Relaxed crystal structures

CuVF3 (R-3c), relaxed in r2SCAN+U:
{"group": "R-3c", "cell": {"a": 5.497, "c": 13.786}, "sites": [["Cu", "6a", 0, 0, 0.25], ["V", "6b", 0, 0, 0], ["F", "18e", 0.3685, 0, 0.25]]}

CuVF3 (P4mm), relaxed in r2SCAN+U:
{"group": "P4mm", "cell": {"a": 3.838, "c": 76.101}, "sites": [["V", "1a", 0, 0, 0.001], ["V", "1a", 0, 0, 0.0525], ["V", "1a", 0, 0, 0.1039], ["V", "1a", 0, 0, 0.1553], ["V", "1a", 0, 0, 0.2067], ["V", "1a", 0, 0, 0.2581], ["V", "1a", 0, 0, 0.3096], ["V", "1a", 0, 0, 0.361], ["V", "1a", 0, 0, 0.4124], ["V", "1a", 0, 0, 0.4638], ["V", "1a", 0, 0, 0.5153], ["V", "1a", 0, 0, 0.5667], ["V", "1a", 0, 0, 0.6181], ["V", "1a", 0, 0, 0.6695], ["V", "1a", 0, 0, 0.721], ["V", "1a", 0, 0, 0.7724], ["F", "2c", 0.5, 0, 0.0002], ["F", "2c", 0.5, 0, 0.0524], ["F", "2c", 0.5, 0, 0.1039], ["F", "2c", 0.5, 0, 0.1553], ["F", "2c", 0.5, 0, 0.2067], ["F", "2c", 0.5, 0, 0.2581], ["F", "2c", 0.5, 0, 0.3096], ["F", "2c", 0.5, 0, 0.361], ["F", "2c", 0.5, 0, 0.4124], ["F", "2c", 0.5, 0, 0.4638], ["F", "2c", 0.5, 0, 0.5153], ["F", "2c", 0.5, 0, 0.5667], ["F", "2c", 0.5, 0, 0.6181], ["F", "2c", 0.5, 0, 0.6695], ["F", "2c", 0.5, 0, 0.721], ["F", "2c", 0.5, 0, 0.7725], ["F", "1a", 0, 0, 0.0266], ["F", "1a", 0, 0, 0.0781], ["F", "1a", 0, 0, 0.1296], ["F", "1a", 0, 0, 0.181], ["F", "1a", 0, 0, 0.2324], ["F", "1a", 0, 0, 0.2839], ["F", "1a", 0, 0, 0.3353], ["F", "1a", 0, 0, 0.3867], ["F", "1a", 0, 0, 0.4381], ["F", "1a", 0, 0, 0.4896], ["F", "1a", 0, 0, 0.541], ["F", "1a", 0, 0, 0.5924], ["F", "1a", 0, 0, 0.6438], ["F", "1a", 0, 0, 0.6953], ["F", "1a", 0, 0, 0.7467], ["F", "1a", 0, 0, 0.7981], ["Cu", "1a", 0, 0, 0.8235], ["Cu", "1b", 0.5, 0.5, 0.8247], ["Cu", "2c", 0.5, 0, 0.8445], ["Cu", "1a", 0, 0, 0.8654], ["Cu", "1b", 0.5, 0.5, 0.8654], ["Cu", "2c", 0.5, 0, 0.8861], ["Cu", "1a", 0, 0, 0.907], ["Cu", "1b", 0.5, 0.5, 0.9069], ["Cu", "2c", 0.5, 0, 0.9277], ["Cu", "1a", 0, 0, 0.9489], ["Cu", "1b", 0.5, 0.5, 0.9485], ["Cu", "2c", 0.5, 0, 0.9689]]}

CuVF3 (P3), relaxed in r2SCAN+U:
{"group": "P3", "cell": {"a": 5.096, "c": 43.834}, "sites": [["V", "1a", 0, 0, 0.0278], ["V", "1c", "2/3", "1/3", 0.0282], ["V", "1b", "1/3", "2/3", 0.0829], ["V", "1c", "2/3", "1/3", 0.1328], ["V", "1a", 0, 0, 0.1834], ["V", "1b", "1/3", "2/3", 0.2343], ["V", "1c", "2/3", "1/3", 0.2853], ["V", "1a", 0, 0, 0.3362], ["V", "1b", "1/3", "2/3", 0.3872], ["V", "1c", "2/3", "1/3", 0.4382], ["V", "1a", 0, 0, 0.4891], ["V", "1b", "1/3", "2/3", 0.5401], ["V", "1c", "2/3", "1/3", 0.5911], ["V", "1a", 0, 0, 0.642], ["V", "1b", "1/3", "2/3", 0.6929], ["V", "1c", "2/3", "1/3", 0.7432], ["F", "3d", 0.7048, 0.6661, -0.0001], ["F", "3d", 0.326, 0.3498, 0.054], ["F", "3d", 0.3728, 0.0062, 0.1067], ["F", "3d", 0.9556, 0.667, 0.1579], ["F", "3d", 0.0477, 0.3333, 0.2087], ["F", "3d", 0.6183, 0.0002, 0.2596], ["F", "3d", 0.7153, 0.6669, 0.3106], ["F", "3d", 0.2849, 0.3336, 0.3616], ["F", "3d", 0.382, 0.0003, 0.4125], ["F", "3d", 0.9516, 0.6669, 0.4635], ["F", "3d", 0.0487, 0.3336, 0.5145], ["F", "3d", 0.6183, 0.0003, 0.5654], ["F", "3d", 0.7152, 0.6671, 0.6164], ["F", "3d", 0.2866, 0.3341, 0.6672], ["F", "3d", 0.3758, -0.0005, 0.718], ["F", "3d", 0.9535, 0.646, 0.7706], ["Cu", "1b", "1/3", "2/3", 0.8119], ["Cu", "3d", 0.8407, 0.669, 0.8133], ["Cu", "1c", "2/3", "1/3", 0.8588], ["Cu", "3d", 0.1629, 0.3347, 0.8585], ["Cu", "1a", 0, 0, 0.9053], ["Cu", "3d", 0.5041, 0.0006, 0.9052], ["Cu", "1b", "1/3", "2/3", 0.9501], ["Cu", "3d", 0.8253, 0.6661, 0.9511]]}
